Relaxed structures: Fm-3m YN(100) on Pna21 MgGeN2(100)

6 cells of YN(100) on 2 of MgGeN2(100), with [011] along [010]; the film is strained by −0.4% and −4.6% in the plane and +1.2% along its normal. The learned potential PET-MAD placed the film on the substrate, for up to three pairs of terminations. DFT then relaxed up to 6 Å on each side of the interface, with the rest of the substrate held and the rest of the film rigid, and the same atoms of each slab alone.

The interface (28 Ge, 28 Mg, 116 N and 60 Y atoms), relaxed in r2SCAN+rVV10:
232
Lattice="0 6.5931 0 -10.3235 0 0 0 0 56" pbc="T T F"
N -9.832 5.69 7.035
N -4.67 5.69 7.035
Mg -7.842 5.778 7.13
Mg -2.68 5.778 7.13
N -9.634 2.592 7.329
N -4.472 2.592 7.329
Ge -7.901 2.523 7.557
Ge -2.739 2.523 7.557
N -7.032 4.041 7.891
N -1.87 4.041 7.891
Ge -10.307 4.23 7.919
Ge -5.145 4.23 7.919
Mg -5.166 0.777 7.974
Mg -0.004 0.777 7.974
N -7.243 0.938 8.122
N -2.082 0.938 8.122
N -9.85 4.229 9.787
N -4.688 4.229 9.787
Mg -7.743 4.145 9.916
Mg -2.581 4.145 9.916
N -9.638 0.701 9.997
N -4.476 0.701 9.997
Ge -7.796 0.809 9.962
Ge -2.635 0.809 9.962
Ge -5.18 5.75 10.728
Ge -0.018 5.75 10.728
N -7.042 5.895 10.671
N -1.88 5.895 10.671
Mg -5.163 2.481 10.782
Mg -0.001 2.481 10.782
N -7.261 2.346 10.868
N -2.099 2.346 10.868
N -9.835 5.648 12.524
N -4.673 5.648 12.524
Mg -7.743 5.781 12.607
Mg -2.581 5.781 12.607
Ge -7.783 2.467 12.669
Ge -2.621 2.467 12.669
N -9.642 2.59 12.744
N -4.48 2.59 12.744
N -7.061 4.004 13.404
N -1.9 4.004 13.404
Mg -5.162 0.812 13.541
Mg 0 0.812 13.541
Ge -5.202 4.126 13.479
Ge -0.04 4.126 13.479
N -7.254 0.945 13.624
N -2.093 0.945 13.624
N -9.835 4.242 15.27
N -4.673 4.242 15.27
Ge -7.783 0.83 15.415
Ge -2.621 0.83 15.415
Mg -7.743 4.109 15.353
Mg -2.581 4.109 15.353
N -9.642 0.707 15.49
N -4.48 0.707 15.49
N -7.061 5.886 16.149
N -1.9 5.886 16.149
Ge -5.202 5.763 16.224
Ge -0.04 5.763 16.224
Mg -5.162 2.484 16.286
Mg 0 2.484 16.286
N -7.254 2.351 16.369
N -2.093 2.351 16.369
N -9.835 5.648 18.015
N -4.673 5.648 18.015
Mg -7.743 5.781 18.098
Mg -2.581 5.781 18.098
Ge -7.783 2.467 18.16
Ge -2.621 2.467 18.16
N -9.642 2.59 18.235
N -4.48 2.59 18.235
N -7.061 4.004 18.895
N -1.9 4.004 18.895
Mg -5.162 0.812 19.032
Mg 0 0.812 19.032
Ge -5.202 4.126 18.97
Ge -0.04 4.126 18.97
N -7.254 0.945 19.115
N -2.093 0.945 19.115
Mg -7.753 4.134 20.85
Mg -2.579 4.089 20.812
N -4.689 4.244 20.755
N -9.828 4.252 20.796
Ge -7.795 0.831 20.924
Ge -2.608 0.815 20.862
N -9.644 0.697 21.025
N -4.476 0.721 20.98
N -1.874 5.867 21.56
N -1.984 2.326 21.724
Mg -5.287 2.486 21.739
Ge -5.216 5.774 21.704
N -7.072 5.894 21.663
Ge -0.034 5.764 21.762
N -7.388 2.382 21.891
Mg -10.188 2.499 21.893
Ge -2.66 2.402 23.409
N -4.613 5.658 23.449
Mg -2.591 5.741 23.422
N -4.463 2.643 23.577
N -9.916 5.689 23.684
Mg -7.685 5.798 23.678
Ge -7.65 2.397 23.788
N -9.611 2.598 24.091
N -2.045 3.927 24.22
N -6.877 3.983 24.429
Ge -5.032 4.16 24.407
Mg -4.791 0.857 24.466
N -2.421 0.906 24.481
N -6.888 0.927 24.586
Mg -0.384 0.88 24.624
Ge -0.275 4.158 24.593
N -4.496 4.333 26.283
Y -2.673 2.64 26.372
N -0.764 4.343 26.526
Y -6.326 2.624 26.592
Y -2.69 6.049 26.582
N -4.478 1.014 26.727
Y -6.335 6.011 26.654
N -0.849 1.022 26.829
Y -9.489 2.648 26.94
Y -9.499 5.978 27.031
N -7.899 4.352 27.083
N -7.937 1.034 27.151
N -2.702 5.947 29.032
Y -4.428 1.038 29.1
Y -1.011 1.042 29.215
N -2.703 2.705 29.165
Y -4.426 4.314 29.201
Y -7.81 1.032 29.347
N -9.623 2.689 29.307
N -6.098 2.686 29.272
Y -7.808 4.312 29.313
Y -0.995 4.311 29.27
N -9.621 5.959 29.319
N -6.099 5.964 29.255
N -7.86 1.027 31.727
N -4.419 1.027 31.727
N -0.978 1.027 31.727
Y -9.581 2.675 31.727
Y -6.139 2.675 31.727
Y -2.698 2.675 31.727
N -7.86 4.324 31.727
N -4.419 4.324 31.727
N -0.978 4.324 31.727
Y -9.581 5.972 31.727
Y -6.139 5.972 31.727
Y -2.698 5.972 31.727
Y -7.86 1.027 34.199
Y -4.419 1.027 34.199
Y -0.978 1.027 34.199
N -9.581 2.675 34.199
N -6.139 2.675 34.199
N -2.698 2.675 34.199
Y -7.86 4.324 34.199
Y -4.419 4.324 34.199
Y -0.978 4.324 34.199
N -9.581 5.972 34.199
N -6.139 5.972 34.199
N -2.698 5.972 34.199
N -7.86 1.027 36.672
N -4.419 1.027 36.672
N -0.978 1.027 36.672
Y -9.581 2.675 36.672
Y -6.139 2.675 36.672
Y -2.698 2.675 36.672
N -7.86 4.324 36.672
N -4.419 4.324 36.672
N -0.978 4.324 36.672
Y -9.581 5.972 36.672
Y -6.139 5.972 36.672
Y -2.698 5.972 36.672
Y -7.86 1.027 39.144
Y -4.419 1.027 39.144
Y -0.978 1.027 39.144
N -9.581 2.675 39.144
N -6.139 2.675 39.144
N -2.698 2.675 39.144
Y -7.86 4.324 39.144
Y -4.419 4.324 39.144
Y -0.978 4.324 39.144
N -9.581 5.972 39.144
N -6.139 5.972 39.144
N -2.698 5.972 39.144
N -7.86 1.027 41.617
N -4.419 1.027 41.617
N -0.978 1.027 41.617
Y -9.581 2.675 41.617
Y -6.139 2.675 41.617
Y -2.698 2.675 41.617
N -7.86 4.324 41.617
N -4.419 4.324 41.617
N -0.978 4.324 41.617
Y -9.581 5.972 41.617
Y -6.139 5.972 41.617
Y -2.698 5.972 41.617
Y -7.86 1.027 44.089
Y -4.419 1.027 44.089
Y -0.978 1.027 44.089
N -9.581 2.675 44.089
N -6.139 2.675 44.089
N -2.698 2.675 44.089
Y -7.86 4.324 44.089
Y -4.419 4.324 44.089
Y -0.978 4.324 44.089
N -9.581 5.972 44.089
N -6.139 5.972 44.089
N -2.698 5.972 44.089
N -7.863 1.027 46.581
N -4.422 1.027 46.581
N -0.981 1.027 46.581
Y -9.579 2.675 46.567
Y -6.138 2.675 46.567
Y -2.697 2.675 46.567
N -7.863 4.324 46.581
N -4.422 4.324 46.581
N -0.981 4.324 46.581
Y -9.579 5.972 46.567
Y -6.138 5.972 46.567
Y -2.697 5.972 46.567
N -9.583 2.674 48.934
N -6.142 2.674 48.934
N -2.701 2.674 48.934
N -9.583 5.97 48.934
N -6.142 5.97 48.934
N -2.701 5.97 48.934
Y -7.86 1.026 48.988
Y -4.419 1.026 48.988
Y -0.978 1.026 48.988
Y -7.86 4.322 48.988
Y -4.419 4.322 48.988
Y -0.978 4.322 48.988

The strained slab of Fm-3m YN(100) alone (60 N and 60 Y atoms), relaxed in r2SCAN+rVV10:
120
Lattice="0 6.5931 0 -10.3235 0 0 0 0 35.84" pbc="T T F"
Y -9.578 2.661 6.839
Y -6.137 2.661 6.84
Y -2.696 2.66 6.839
Y -9.576 5.958 6.84
Y -6.135 5.958 6.84
Y -2.694 5.957 6.839
N -7.858 1.014 6.894
N -4.417 1.014 6.894
N -0.976 1.014 6.894
N -7.857 4.31 6.894
N -4.417 4.311 6.894
N -0.976 4.31 6.894
N -9.579 2.664 9.246
N -6.138 2.664 9.246
N -2.696 2.664 9.246
N -9.578 5.96 9.246
N -6.137 5.96 9.246
N -2.697 5.96 9.246
Y -7.855 1.014 9.26
Y -4.414 1.014 9.26
Y -0.973 1.014 9.26
Y -7.855 4.31 9.26
Y -4.414 4.311 9.26
Y -0.973 4.31 9.26
N -7.856 1.015 11.739
N -4.415 1.015 11.739
N -0.973 1.015 11.739
Y -9.576 2.663 11.739
Y -6.135 2.663 11.739
Y -2.694 2.663 11.739
N -7.856 4.311 11.739
N -4.415 4.311 11.739
N -0.973 4.311 11.739
Y -9.576 5.96 11.739
Y -6.135 5.96 11.739
Y -2.694 5.96 11.739
Y -7.856 1.015 14.212
Y -4.415 1.015 14.212
Y -0.973 1.015 14.212
N -9.576 2.663 14.212
N -6.135 2.663 14.212
N -2.694 2.663 14.212
Y -7.856 4.311 14.212
Y -4.415 4.311 14.212
Y -0.973 4.311 14.212
N -9.576 5.96 14.212
N -6.135 5.96 14.212
N -2.694 5.96 14.212
N -7.856 1.015 16.685
N -4.415 1.015 16.685
N -0.973 1.015 16.685
Y -9.576 2.663 16.685
Y -6.135 2.663 16.685
Y -2.694 2.663 16.685
N -7.856 4.311 16.685
N -4.415 4.311 16.685
N -0.973 4.311 16.685
Y -9.576 5.96 16.685
Y -6.135 5.96 16.685
Y -2.694 5.96 16.685
Y -7.856 1.015 19.157
Y -4.415 1.015 19.157
Y -0.973 1.015 19.157
N -9.576 2.663 19.157
N -6.135 2.663 19.157
N -2.694 2.663 19.157
Y -7.856 4.311 19.157
Y -4.415 4.311 19.157
Y -0.973 4.311 19.157
N -9.576 5.96 19.157
N -6.135 5.96 19.157
N -2.694 5.96 19.157
N -7.856 1.015 21.63
N -4.415 1.015 21.63
N -0.973 1.015 21.63
Y -9.576 2.663 21.63
Y -6.135 2.663 21.63
Y -2.694 2.663 21.63
N -7.856 4.311 21.63
N -4.415 4.311 21.63
N -0.973 4.311 21.63
Y -9.576 5.96 21.63
Y -6.135 5.96 21.63
Y -2.694 5.96 21.63
Y -7.856 1.015 24.102
Y -4.415 1.015 24.102
Y -0.973 1.015 24.102
N -9.576 2.663 24.102
N -6.135 2.663 24.102
N -2.694 2.663 24.102
Y -7.856 4.311 24.102
Y -4.415 4.311 24.102
Y -0.973 4.311 24.102
N -9.576 5.96 24.102
N -6.135 5.96 24.102
N -2.694 5.96 24.102
N -7.859 1.015 26.594
N -4.418 1.015 26.594
N -0.976 1.015 26.594
Y -9.575 2.663 26.58
Y -6.133 2.663 26.58
Y -2.692 2.663 26.58
N -7.859 4.312 26.594
N -4.418 4.312 26.594
N -0.976 4.312 26.594
Y -9.575 5.959 26.58
Y -6.133 5.959 26.58
Y -2.692 5.959 26.58
N -9.579 2.662 28.947
N -6.138 2.662 28.947
N -2.697 2.662 28.947
N -9.579 5.958 28.947
N -6.138 5.958 28.947
N -2.697 5.958 28.947
Y -7.856 1.013 29.001
Y -4.415 1.013 29.001
Y -0.974 1.013 29.001
Y -7.856 4.31 29.001
Y -4.415 4.31 29.001
Y -0.974 4.31 29.001
